Relaxed structures from a DFT study of interstitial C at the (011) twin boundary in C54 TiSi2

They can include metastable forms and reference structures, such as a clean host or a free molecule. Learned potentials proposed many of the starting structures, and made any amorphous part.

A periodic cell (CSi128Ti64), relaxed in r2SCAN with the first 40 atoms held:
193
Lattice="9.5577 5.9227 0 -9.5577 5.9227 0 0 0 23.9105" pbc="T T T"
Ti -0.637 1.711 0
Ti -4.143 4.672 0
Ti 0.637 4.673 0
Ti 5.416 4.672 0
Ti -5.416 7.634 0
Ti -0.637 7.634 0
Ti 4.142 7.634 0
Ti 0.637 10.595 0
Si -3 2.649 1.154
Si 1.779 2.649 1.154
Si -6.558 5.611 1.154
Si -1.779 5.611 1.154
Si 3 5.611 1.154
Si 7.779 5.611 1.154
Si -3 8.572 1.154
Si 1.779 8.572 1.154
Si 0.604 0.649 1.992
Si -5.383 3.61 1.992
Si -0.604 3.61 1.992
Si 4.175 3.611 1.992
Si -4.175 6.572 1.992
Si 0.604 6.572 1.992
Si 5.383 6.572 1.992
Si -0.604 9.533 1.992
Si 0.604 0.649 21.918
Si -5.383 3.61 21.918
Si -0.604 3.61 21.918
Si 4.175 3.611 21.918
Si -4.175 6.572 21.918
Si 0.604 6.572 21.918
Si 5.383 6.572 21.918
Si -0.604 9.533 21.918
Si -3 2.649 22.756
Si 1.779 2.649 22.756
Si -6.558 5.611 22.756
Si -1.779 5.611 22.756
Si 3 5.611 22.756
Si 7.779 5.611 22.756
Si -3 8.572 22.756
Si 1.779 8.572 22.756
Ti -1.774 1.574 3.023
Ti -2.994 4.546 3.022
Ti 1.787 4.536 3.041
Ti 6.556 4.536 3.024
Ti -6.559 7.501 3.031
Ti -1.783 7.5 3.035
Ti 3.004 7.507 3.018
Ti 1.773 10.466 3.02
Si 0.589 2.504 3.983
Si -5.37 5.471 3.968
Si -0.577 5.476 3.975
Si 4.198 5.466 3.97
Si -4.195 8.441 3.995
Si 0.565 8.46 3.979
Si 5.382 8.45 3.952
Si -0.595 11.388 3.978
Si -1.763 3.524 4.996
Si -7.778 6.476 5.022
Si -2.993 6.479 5.024
Si 1.729 6.53 4.959
Si 6.559 6.492 5.019
Si -1.803 9.451 5.03
Si 2.971 9.469 5.006
Si 2.992 3.532 5.068
Ti 4.182 7.463 5.906
Ti -0.604 1.467 5.98
Ti -4.19 4.448 5.971
Ti 0.622 4.445 5.994
Ti 5.344 4.462 6.035
Ti -5.381 7.39 5.985
Ti -0.595 7.401 5.984
Ti 0.578 10.361 5.987
Si 2.951 5.464 6.814
Si 1.785 2.37 6.946
Si -2.93 2.46 6.88
Si -6.586 5.342 6.936
Si -1.782 5.346 6.934
Si 7.746 5.345 6.937
Si -2.97 8.3 6.932
Si 1.792 8.311 6.921
Si 5.405 6.496 7.873
Si 0.567 0.432 7.986
Si 4.308 3.107 8.021
Si -5.386 3.399 7.97
Si -0.581 3.397 7.979
Si -4.193 6.334 7.984
Si 0.591 6.364 7.992
Si -0.614 9.323 7.978
C 4.168 5 8.375
Ti -1.812 1.36 8.925
Ti -3.002 4.307 8.925
Ti 1.844 4.335 8.937
Ti 6.477 4.329 8.935
Ti 3.029 7.218 8.902
Ti -1.782 7.279 8.942
Ti 1.763 10.25 8.933
Ti -6.589 7.234 8.961
Si 5.365 8.168 9.943
Si 0.59 2.283 9.964
Si -5.388 5.218 9.971
Si -0.601 5.237 9.966
Si 0.588 8.215 9.954
Si -0.624 11.17 9.97
Si -4.174 8.176 10.058
Si 4.023 5.178 10.284
Si 2.931 3.118 10.849
Si -1.787 3.243 10.812
Si -7.806 6.188 10.829
Si -2.978 6.169 10.813
Si 1.727 6.233 10.815
Si 6.545 6.192 10.825
Si 2.983 9.145 10.798
Si -1.795 9.176 10.81
Ti -0.648 1.217 11.966
Ti 5.426 4.138 12.017
Ti -4.153 4.169 11.963
Ti 0.624 4.173 11.97
Ti -5.423 7.082 12.008
Ti -0.638 7.142 11.958
Ti 4.138 7.151 11.97
Ti 0.618 10.092 11.963
Si -1.785 3.243 13.119
Si 3.014 3.227 13.141
Si -7.798 6.194 13.13
Si -2.999 6.188 13.121
Si 1.772 6.2 13.122
Si 6.544 6.206 13.126
Si -1.771 9.164 13.123
Si 2.983 9.166 13.115
Si 0.595 2.279 13.963
Si -5.387 5.223 13.972
Si -0.61 5.242 13.96
Si 4.17 5.241 13.975
Si -4.175 8.177 13.983
Si 0.598 8.198 13.964
Si 5.376 8.206 13.966
Si -0.612 11.166 13.962
Ti -1.785 1.361 14.992
Ti -3.005 4.314 14.998
Ti 1.772 4.318 14.992
Ti 6.549 4.314 14.991
Ti -6.562 7.273 14.993
Ti -1.783 7.279 14.992
Ti 2.994 7.281 14.991
Ti 1.77 10.237 14.998
Si 0.583 0.426 15.945
Si -0.595 3.389 15.946
Si 4.181 3.385 15.948
Si -4.192 6.345 15.95
Si 0.584 6.352 15.943
Si 5.365 6.353 15.946
Si -0.597 9.31 15.945
Si -5.375 3.384 15.95
Si -2.996 2.379 16.989
Si 1.783 2.378 16.987
Si -6.57 5.338 16.989
Si -1.792 5.34 16.989
Si 2.986 5.34 16.988
Si 7.764 5.34 16.987
Si -2.996 8.301 16.988
Si 1.783 8.3 16.988
Ti -0.6 1.46 17.942
Ti -4.186 4.424 17.94
Ti 0.593 4.426 17.937
Ti 5.371 4.426 17.939
Ti -5.378 7.381 17.944
Ti -0.599 7.382 17.942
Ti 4.179 7.381 17.943
Ti 0.592 10.348 17.937
Si -1.789 3.506 18.895
Si 2.989 3.506 18.894
Si -7.773 6.468 18.892
Si -2.994 6.467 18.894
Si 1.785 6.468 18.893
Si 6.563 6.468 18.893
Si -1.79 9.428 18.893
Si 2.989 9.428 18.894
Si 0.589 2.497 19.935
Si -5.371 5.457 19.937
Si -0.591 5.458 19.936
Si 4.187 5.456 19.936
Si -4.19 8.42 19.936
Si 0.588 8.42 19.935
Si 5.367 8.42 19.935
Si -0.591 11.38 19.935
Ti -1.779 1.569 20.885
Ti -3.002 4.528 20.888
Ti 1.777 4.527 20.889
Ti 6.556 4.528 20.887
Ti -6.558 7.492 20.884
Ti -1.778 7.492 20.886
Ti 3 7.492 20.885
Ti 1.777 10.45 20.888

A periodic cell (CSi128Ti64), relaxed in r2SCAN with the first 40 atoms held:
193
Lattice="9.5577 5.9227 0 -9.5577 5.9227 0 0 0 23.9105" pbc="T T T"
Ti -0.637 1.711 0
Ti -4.143 4.672 0
Ti 0.637 4.673 0
Ti 5.416 4.672 0
Ti -5.416 7.634 0
Ti -0.637 7.634 0
Ti 4.142 7.634 0
Ti 0.637 10.595 0
Si -3 2.649 1.154
Si 1.779 2.649 1.154
Si -6.558 5.611 1.154
Si -1.779 5.611 1.154
Si 3 5.611 1.154
Si 7.779 5.611 1.154
Si -3 8.572 1.154
Si 1.779 8.572 1.154
Si 0.604 0.649 1.992
Si -5.383 3.61 1.992
Si -0.604 3.61 1.992
Si 4.175 3.611 1.992
Si -4.175 6.572 1.992
Si 0.604 6.572 1.992
Si 5.383 6.572 1.992
Si -0.604 9.533 1.992
Si 0.604 0.649 21.918
Si -5.383 3.61 21.918
Si -0.604 3.61 21.918
Si 4.175 3.611 21.918
Si -4.175 6.572 21.918
Si 0.604 6.572 21.918
Si 5.383 6.572 21.918
Si -0.604 9.533 21.918
Si -3 2.649 22.756
Si 1.779 2.649 22.756
Si -6.558 5.611 22.756
Si -1.779 5.611 22.756
Si 3 5.611 22.756
Si 7.779 5.611 22.756
Si -3 8.572 22.756
Si 1.779 8.572 22.756
Ti -1.777 1.57 3.025
Ti -3 4.529 3.024
Ti 1.779 4.529 3.025
Ti 6.558 4.53 3.025
Ti -6.556 7.492 3.024
Ti -1.777 7.492 3.024
Ti 3.002 7.493 3.025
Ti 1.779 10.452 3.025
Si 0.591 2.498 3.975
Si -5.368 5.457 3.973
Si -0.588 5.46 3.974
Si 4.189 5.459 3.974
Si -4.187 8.419 3.974
Si 0.592 8.42 3.974
Si 5.37 8.421 3.975
Si -0.588 11.382 3.974
Si -1.785 3.508 5.015
Si 2.994 3.506 5.015
Si -7.769 6.469 5.017
Si -2.99 6.469 5.016
Si 1.79 6.471 5.017
Si 6.569 6.469 5.016
Si -1.784 9.43 5.016
Si 2.993 9.431 5.019
Ti -0.595 1.464 5.97
Ti -4.181 4.427 5.972
Ti 0.599 4.43 5.973
Ti 5.379 4.424 5.967
Ti -5.373 7.384 5.968
Ti -0.594 7.386 5.969
Ti 4.185 7.387 5.97
Ti 0.6 10.348 5.97
Si -2.987 2.383 6.919
Si 1.789 2.381 6.92
Si -6.567 5.343 6.925
Si -1.787 5.348 6.924
Si 2.995 5.341 6.919
Si 7.774 5.342 6.922
Si -2.986 8.303 6.921
Si 1.79 8.303 6.924
Si 0.595 0.433 7.965
Si -5.369 3.394 7.965
Si -0.593 3.398 7.96
Si 4.189 3.384 7.954
Si 5.378 6.347 7.958
Si -4.185 6.356 7.963
Si 0.588 6.356 7.969
Si -0.584 9.314 7.968
Ti -1.772 1.365 8.916
Ti -3.002 4.322 8.915
Ti 1.776 4.319 8.909
Ti 6.563 4.313 8.909
Ti -6.557 7.285 8.916
Ti -1.78 7.287 8.929
Ti 3.004 7.277 8.916
Ti 1.784 10.249 8.927
Si 0.601 2.286 9.947
Si 4.175 5.21 9.912
Si -4.177 8.206 9.944
Si 5.399 8.193 9.922
Si -0.593 11.169 9.945
Si -0.609 5.246 9.953
Si -5.368 5.262 9.951
Si 0.611 8.213 9.953
Si 3.08 9.172 10.748
Si 2.983 3.246 10.79
Si -1.784 3.253 10.793
Si -7.779 6.224 10.796
Si -3.012 6.2 10.8
Si 1.763 6.199 10.781
Si 6.558 6.187 10.764
Si -1.772 9.172 10.794
Ti 4.141 7.041 11.85
Ti -0.635 1.23 11.946
Ti 0.62 4.183 11.95
Ti 5.407 4.174 11.931
Ti -5.413 7.152 11.941
Ti -4.172 4.169 11.986
Ti -0.619 7.15 11.95
Ti 0.657 10.115 11.957
Si 2.803 8.936 12.996
Si -1.789 3.269 13.099
Si 2.993 3.262 13.097
Si 6.688 6.082 13.052
Si -7.757 6.219 13.104
Si -2.962 6.216 13.102
Si 1.779 6.207 13.094
Si -1.773 9.184 13.101
Si 5.448 8.067 13.776
Si 0.592 2.29 13.949
Si -0.614 5.256 13.945
Si 4.178 5.253 13.931
Si -4.173 8.223 13.941
Si -5.301 5.499 13.966
Si 0.573 8.203 13.976
Si -0.577 11.177 13.956
C -5.4 3.61 14.312
Ti -1.815 1.383 14.96
Ti -3.08 4.32 14.97
Ti 1.769 4.327 14.977
Ti 6.561 4.333 14.986
Ti -6.582 7.333 15.007
Ti -1.78 7.306 14.987
Ti 3.022 7.336 14.96
Ti 1.828 10.252 14.981
Si 0.586 0.444 15.935
Si -0.608 3.404 15.929
Si 4.19 3.422 15.932
Si 0.589 6.366 15.927
Si 5.369 6.408 15.896
Si -0.589 9.339 15.947
Si -4.195 6.387 15.983
Si -5.507 3.432 16.218
Si -3 2.406 16.987
Si 1.774 2.409 16.997
Si -1.807 5.35 16.969
Si -6.594 5.441 16.996
Si 2.985 5.362 16.964
Si 7.764 5.364 16.981
Si -2.983 8.333 16.988
Si 1.758 8.31 16.993
Ti -0.601 1.478 17.935
Ti 5.37 4.45 17.927
Ti 0.583 4.452 17.923
Ti -0.599 7.395 17.929
Ti 4.183 7.393 17.933
Ti 0.593 10.373 17.938
Ti -4.173 4.471 17.964
Ti -5.376 7.431 17.96
Si -1.787 3.524 18.891
Si 2.983 3.537 18.894
Si -7.792 6.494 18.911
Si -2.988 6.504 18.893
Si 1.788 6.479 18.888
Si 6.566 6.484 18.885
Si -1.785 9.446 18.892
Si 2.985 9.438 18.906
Si 0.58 2.521 19.931
Si -5.375 5.478 19.943
Si -0.59 5.469 19.932
Si 4.189 5.47 19.933
Si -4.188 8.442 19.944
Si 0.583 8.428 19.934
Si 5.368 8.428 19.938
Si -0.593 11.392 19.934
Ti -1.781 1.576 20.881
Ti -3.002 4.538 20.883
Ti 1.777 4.537 20.889
Ti 6.558 4.54 20.887
Ti -6.559 7.506 20.883
Ti -1.775 7.501 20.885
Ti 3 7.499 20.882
Ti 1.775 10.458 20.886

A periodic cell (CSi128Ti64), relaxed in r2SCAN with the first 40 atoms held:
193
Lattice="9.5577 5.9227 0 -9.5577 5.9227 0 0 0 23.9105" pbc="T T T"
Ti -0.637 1.711 0
Ti -4.143 4.672 0
Ti 0.637 4.673 0
Ti 5.416 4.672 0
Ti -5.416 7.634 0
Ti -0.637 7.634 0
Ti 4.142 7.634 0
Ti 0.637 10.595 0
Si -3 2.649 1.154
Si 1.779 2.649 1.154
Si -6.558 5.611 1.154
Si -1.779 5.611 1.154
Si 3 5.611 1.154
Si 7.779 5.611 1.154
Si -3 8.572 1.154
Si 1.779 8.572 1.154
Si 0.604 0.649 1.992
Si -5.383 3.61 1.992
Si -0.604 3.61 1.992
Si 4.175 3.611 1.992
Si -4.175 6.572 1.992
Si 0.604 6.572 1.992
Si 5.383 6.572 1.992
Si -0.604 9.533 1.992
Si 0.604 0.649 21.918
Si -5.383 3.61 21.918
Si -0.604 3.61 21.918
Si 4.175 3.611 21.918
Si -4.175 6.572 21.918
Si 0.604 6.572 21.918
Si 5.383 6.572 21.918
Si -0.604 9.533 21.918
Si -3 2.649 22.756
Si 1.779 2.649 22.756
Si -6.558 5.611 22.756
Si -1.779 5.611 22.756
Si 3 5.611 22.756
Si 7.779 5.611 22.756
Si -3 8.572 22.756
Si 1.779 8.572 22.756
Ti -1.778 1.579 3.026
Ti -2.999 4.537 3.027
Ti 1.778 4.537 3.028
Ti 6.556 4.539 3.023
Ti -6.556 7.501 3.026
Ti -1.777 7.501 3.026
Ti 3.003 7.5 3.025
Ti 1.781 10.463 3.031
Si 0.59 2.509 3.979
Si -5.359 5.48 3.978
Si -0.59 5.469 3.975
Si 4.189 5.472 3.973
Si -4.191 8.434 3.976
Si 0.594 8.436 3.974
Si 5.372 8.434 3.978
Si -0.59 11.4 3.974
Si -1.788 3.528 5.025
Si 2.992 3.521 5.02
Si -7.765 6.49 5.019
Si -2.991 6.488 5.021
Si 1.789 6.484 5.015
Si 6.569 6.489 5.017
Si -1.787 9.456 5.009
Si 3.011 9.45 5.008
Ti -0.593 1.489 5.984
Ti 0.595 4.442 5.975
Ti -4.171 4.451 5.98
Ti 5.37 4.457 5.972
Ti -5.372 7.403 5.975
Ti -0.599 7.42 5.957
Ti 4.188 7.408 5.977
Ti 0.603 10.379 5.963
Si -2.989 2.408 6.933
Si 1.794 2.399 6.933
Si -6.559 5.369 6.935
Si -1.784 5.376 6.938
Si 2.986 5.366 6.92
Si 7.771 5.365 6.917
Si -3.002 8.343 6.902
Si 1.825 8.373 6.919
Si 0.673 6.441 7.876
Si -0.57 9.362 7.95
Si 0.601 0.455 7.978
Si -5.351 3.429 7.981
Si -0.591 3.405 7.988
Si 4.175 3.415 7.958
Si -4.168 6.386 7.991
Si 5.367 6.375 7.974
Ti -1.778 1.354 8.907
Ti 1.755 4.347 8.93
Ti 6.563 4.348 8.919
Ti -6.554 7.303 8.935
Ti 2.998 7.318 8.931
Ti -1.786 7.383 8.87
Ti 1.797 10.27 8.935
Ti -2.933 4.363 9.007
Si -0.504 5.368 9.698
Si 5.356 8.211 9.946
Si -4.227 8.273 9.926
Si 0.582 2.287 9.989
Si -5.349 5.268 9.969
Si 4.16 5.259 9.96
Si 0.588 8.223 9.955
Si -0.589 11.173 9.962
Si 2.981 3.268 10.807
Si -7.766 6.22 10.812
Si 1.767 6.231 10.806
Si 6.56 6.2 10.805
Si -2.965 6.336 10.829
Si -1.769 9.19 10.807
Si 3.021 9.199 10.813
Si -1.961 2.927 10.913
C -1.697 4.782 11.046
Ti 0.481 4.234 11.922
Ti -0.685 7.058 11.935
Ti -0.616 1.168 12.004
Ti -4.06 4.211 11.95
Ti 5.4 4.197 11.956
Ti -5.399 7.15 11.959
Ti 4.136 7.145 11.965
Ti 0.636 10.115 11.954
Si 2.98 3.251 13.114
Si -7.771 6.204 13.117
Si 1.752 6.183 13.111
Si 6.562 6.21 13.119
Si -1.784 9.167 13.106
Si 2.993 9.159 13.113
Si -1.758 3.161 13.207
Si -3.097 6.293 13.182
Si 0.586 8.199 13.937
Si 0.61 2.271 13.971
Si -5.392 5.235 13.957
Si -0.618 5.222 14.038
Si 4.159 5.25 13.95
Si 5.376 8.202 13.974
Si -4.216 8.262 13.97
Si -0.599 11.143 13.969
Ti -1.782 1.319 15.032
Ti -3.005 4.328 14.988
Ti 1.768 4.317 14.997
Ti 6.557 4.333 14.993
Ti -6.563 7.291 14.991
Ti -1.782 7.294 14.998
Ti 2.988 7.288 14.976
Ti 1.78 10.239 14.984
Si 0.598 0.43 15.943
Si -5.373 3.393 15.945
Si -0.601 3.381 15.945
Si -4.196 6.357 15.945
Si 0.592 6.361 15.944
Si 5.354 6.358 15.942
Si -0.591 9.316 15.945
Si 4.172 3.399 15.96
Si -3.001 2.382 16.995
Si 1.785 2.381 16.992
Si -6.572 5.343 16.986
Si -1.793 5.342 16.99
Si 7.767 5.336 16.997
Si 2.981 5.351 16.986
Si -2.997 8.31 16.985
Si 1.786 8.307 16.983
Ti -0.599 1.462 17.937
Ti -4.185 4.431 17.936
Ti 0.592 4.428 17.936
Ti 5.371 4.429 17.938
Ti -5.379 7.387 17.943
Ti -0.6 7.384 17.939
Ti 4.176 7.388 17.943
Ti 0.595 10.35 17.938
Si -1.789 3.509 18.894
Si 2.989 3.508 18.895
Si -7.773 6.468 18.894
Si -2.994 6.473 18.891
Si 1.783 6.47 18.892
Si 6.563 6.468 18.895
Si -1.789 9.425 18.898
Si 2.989 9.432 18.894
Si 0.587 2.498 19.934
Si -5.369 5.46 19.935
Si -0.592 5.459 19.935
Si 4.189 5.459 19.936
Si -4.191 8.421 19.937
Si 0.587 8.42 19.936
Si 5.367 8.424 19.934
Si -0.593 11.379 19.936
Ti -1.779 1.57 20.885
Ti -3.002 4.529 20.887
Ti 1.777 4.529 20.887
Ti 6.556 4.528 20.888
Ti -6.558 7.493 20.884
Ti -1.779 7.493 20.885
Ti 2.999 7.493 20.882
Ti 1.777 10.452 20.886

A periodic cell (CSi128Ti64), relaxed in r2SCAN with the first 40 atoms held:
193
Lattice="9.5577 5.9227 0 -9.5577 5.9227 0 0 0 23.9105" pbc="T T T"
Ti -0.637 1.711 0
Ti -4.143 4.672 0
Ti 0.637 4.673 0
Ti 5.416 4.672 0
Ti -5.416 7.634 0
Ti -0.637 7.634 0
Ti 4.142 7.634 0
Ti 0.637 10.595 0
Si -3 2.649 1.154
Si 1.779 2.649 1.154
Si -6.558 5.611 1.154
Si -1.779 5.611 1.154
Si 3 5.611 1.154
Si 7.779 5.611 1.154
Si -3 8.572 1.154
Si 1.779 8.572 1.154
Si 0.604 0.649 1.992
Si -5.383 3.61 1.992
Si -0.604 3.61 1.992
Si 4.175 3.611 1.992
Si -4.175 6.572 1.992
Si 0.604 6.572 1.992
Si 5.383 6.572 1.992
Si -0.604 9.533 1.992
Si 0.604 0.649 21.918
Si -5.383 3.61 21.918
Si -0.604 3.61 21.918
Si 4.175 3.611 21.918
Si -4.175 6.572 21.918
Si 0.604 6.572 21.918
Si 5.383 6.572 21.918
Si -0.604 9.533 21.918
Si -3 2.649 22.756
Si 1.779 2.649 22.756
Si -6.558 5.611 22.756
Si -1.779 5.611 22.756
Si 3 5.611 22.756
Si 7.779 5.611 22.756
Si -3 8.572 22.756
Si 1.779 8.572 22.756
Ti -1.77 1.579 3.021
Ti -2.995 4.54 3.025
Ti 1.782 4.537 3.024
Ti 6.562 4.541 3.024
Ti -6.551 7.501 3.027
Ti -1.774 7.498 3.024
Ti 3.003 7.504 3.025
Ti 1.782 10.464 3.025
Si 0.598 2.51 3.974
Si -5.362 5.475 3.975
Si -0.582 5.47 3.976
Si 4.188 5.476 3.966
Si -4.182 8.434 3.97
Si 0.592 8.442 3.976
Si 5.376 8.441 3.967
Si -0.579 11.403 3.975
Si -1.777 3.519 5.011
Si 2.998 3.523 5.018
Si -7.757 6.496 5.025
Si -2.983 6.48 5.014
Si 1.777 6.49 5.005
Si 6.577 6.5 5.006
Si -1.769 9.453 5.007
Si 2.993 9.458 5.016
Ti 5.39 4.464 5.944
Ti 4.184 7.424 5.949
Ti -0.572 1.491 5.978
Ti -4.179 4.446 5.976
Ti 0.609 4.439 5.979
Ti -5.361 7.409 5.968
Ti -0.597 7.407 5.965
Ti 0.607 10.379 5.975
Si -2.973 2.408 6.916
Si -6.565 5.379 6.94
Si -1.775 5.355 6.924
Si 2.988 5.404 6.902
Si 7.791 5.383 6.897
Si -2.973 8.329 6.891
Si 1.786 8.329 6.912
Si 1.822 2.395 6.952
Si 4.185 3.504 7.928
Si 5.366 6.409 7.921
Si 0.608 0.463 7.988
Si -5.374 3.412 7.966
Si -0.58 3.406 7.973
Si -4.191 6.333 7.964
Si 0.59 6.391 7.963
Si -0.586 9.345 7.969
Ti -1.779 1.385 8.932
Ti -2.993 4.307 8.908
Ti 1.778 4.369 8.891
Ti 6.59 4.42 8.867
Ti -1.775 7.288 8.925
Ti 2.98 7.324 8.916
Ti 1.777 10.254 8.921
Ti -6.485 7.374 9.046
Si -3.974 8.222 9.572
Si -0.585 5.236 9.945
Si 4.204 5.338 9.877
Si 0.619 2.306 9.993
Si -5.392 5.198 9.951
Si 0.587 8.226 9.957
Si 5.368 8.226 9.973
Si -0.599 11.193 9.955
Si -1.793 3.262 10.819
Si -2.862 6.102 10.81
Si -7.809 6.176 10.825
Si 1.763 6.236 10.804
Si 6.54 6.223 10.81
C -5.244 8.304 10.807
Si -1.77 9.209 10.779
Si 2.967 9.175 10.815
Si 2.903 3.538 10.879
Ti 5.338 4.089 11.872
Ti -0.663 1.22 11.97
Ti -4.162 4.194 11.978
Ti 0.615 4.193 11.982
Ti -0.648 7.152 11.96
Ti 4.122 7.159 11.957
Ti 0.593 10.098 11.966
Ti -5.511 6.939 12.133
Si -1.804 3.25 13.123
Si -3.01 6.198 13.123
Si 1.758 6.21 13.12
Si 6.504 6.186 13.106
Si -1.833 9.164 13.096
Si 2.953 9.157 13.12
Si 2.936 3.251 13.194
Si -7.891 6.199 13.155
Si 0.557 2.303 13.976
Si -0.623 5.248 13.977
Si 4.159 5.229 13.953
Si -4.202 8.181 14.009
Si 0.57 8.203 13.969
Si 5.353 8.201 13.961
Si -0.66 11.15 13.962
Si -5.399 5.152 14.079
Ti -1.814 1.356 14.984
Ti -3.02 4.311 15.01
Ti 1.743 4.337 15.027
Ti 6.526 4.31 14.998
Ti -6.59 7.261 15.008
Ti -1.805 7.287 14.994
Ti 2.977 7.276 14.996
Ti 1.749 10.233 15.007
Si 0.556 0.424 15.944
Si 5.345 6.348 15.947
Si -5.389 3.37 15.967
Si -0.624 3.386 15.958
Si 4.159 3.388 15.954
Si -4.191 6.35 15.968
Si 0.564 6.367 15.953
Si -0.619 9.315 15.951
Si -3.01 2.372 16.994
Si 1.767 2.374 16.993
Si -6.582 5.333 16.998
Si -1.806 5.344 16.997
Si 2.976 5.346 16.997
Si 7.748 5.342 16.989
Si -3.004 8.308 16.997
Si 1.77 8.302 16.995
Ti -0.612 1.457 17.947
Ti -4.195 4.421 17.949
Ti 0.583 4.428 17.938
Ti 5.36 4.427 17.94
Ti -5.391 7.381 17.948
Ti 0.581 10.349 17.938
Ti -0.613 7.385 17.952
Ti 4.169 7.378 17.953
Si -1.798 3.505 18.895
Si 2.98 3.507 18.896
Si -7.784 6.468 18.897
Si -3.003 6.466 18.901
Si 1.774 6.468 18.901
Si 6.555 6.465 18.898
Si -1.798 9.431 18.9
Si 2.98 9.423 18.903
Si 0.583 2.498 19.936
Si -5.379 5.456 19.941
Si -0.597 5.456 19.94
Si 4.181 5.454 19.942
Si -4.197 8.422 19.936
Si 0.583 8.422 19.938
Si 5.363 8.419 19.939
Si -0.597 11.38 19.94
Ti -1.782 1.569 20.885
Ti -3.006 4.527 20.89
Ti 1.773 4.528 20.89
Ti 6.552 4.527 20.891
Ti -6.562 7.492 20.885
Ti -1.782 7.492 20.886
Ti 2.997 7.491 20.887
Ti 1.772 10.45 20.891
